Tetragonal AuIn2AsTe2 from first principles

This crystal was modelled from CuIn2AsTe2 (I-4m2; itself a constructed crystal) by replacing Cu by Au.

Our DFT code relaxed the cell in r2SCAN, with our DFT code's soft PAW datasets, plane waves to 500 eV, Gaussian smearing of 0.02 eV. A copy was also relaxed with PBEsol (GPAW), LDA+SOC (our DFT code) and the machine-learned potential PET-OMAD-S.

Computing times, on virtual CPUs of a shared AMD EPYC server
Method | k-points | One run
r2SCAN (our DFT code) | 6×6×6 | 73 s on 1 CPU
r2SCAN (VASP) | 6×6×6 | not given
PBEsol (GPAW) | 6×6×6 | not given
LDA+SOC (our DFT code) | 6×6×6 | 1.8 min on 1 CPU
mBJ (VASP) | 6×6×6 | not given
r2SCAN+D4 (our DFT code) | 6×6×6 | 36 s on 1 CPU
M08-SO (VASP) | 3×3×3 | not given
HSE06 (VASP) | 4×4×4 | not given
PET-OMAD-S | n/a | under 1 s on 1 CPU
One run is the wall time to compute the 6-atom cell from scratch, at fixed geometry with those k-points, plus any analysis of its bands, orbitals and charges, which differs between methods. Semilocal runs correct the energies, forces and stresses of HSE06 (VASP) for a coarse k-mesh, and a single run's time leaves them out.

The crystal is tetragonal (I-4m2). Its primitive cell in JSON:
{"lattice_angstrom": [[0.0, -4.465, 0.0], [-4.465, 0.0, 0.0], [2.2325, -2.2325, -9.5481]], "species": ["Au", "As", "In", "In", "Te", "Te"], "fractional": [[0.0, 0.0, 0.0], [0.25, 0.25, 0.5], [0.327, 0.673, 0.3461], [0.673, 0.327, 0.6539], [0.582, 0.918, 0.8361], [0.918, 0.582, 0.1639]]}

In has 2 As at 2.67 and 2 Te at 2.83 Å.

Property | r2SCAN | PBEsol | LDA+SOC | PET-OMAD-S
Formation energy (eV/atom) | −0.317 | −0.182 | −0.155 | −0.160
Volume per atom (Å³) | 31.73 | 31.00 | 30.18 | 31.25
Bulk modulus (GPa) | n/a | n/a | 56 | 50
Shear modulus (GPa) | n/a | n/a | 18 | 16
Debye temperature from elasticity (K) | n/a | n/a | 173 | 166
Highest TO phonon at Γ (cm⁻¹) | 202 | 203 | 207 | 201

It has no band gap in r2SCAN. It has none in HSE06 either. M08-SO typically makes a semiconductor's gap 1.7 eV too wide. The hybrid M08-SO in the program VASP disagrees on the band gap, giving 0.97 eV.

At 0 K, r2SCAN finds no imaginary vibration at the zone centre, though PET-OMAD-S finds a vibration that is very soft or unstable.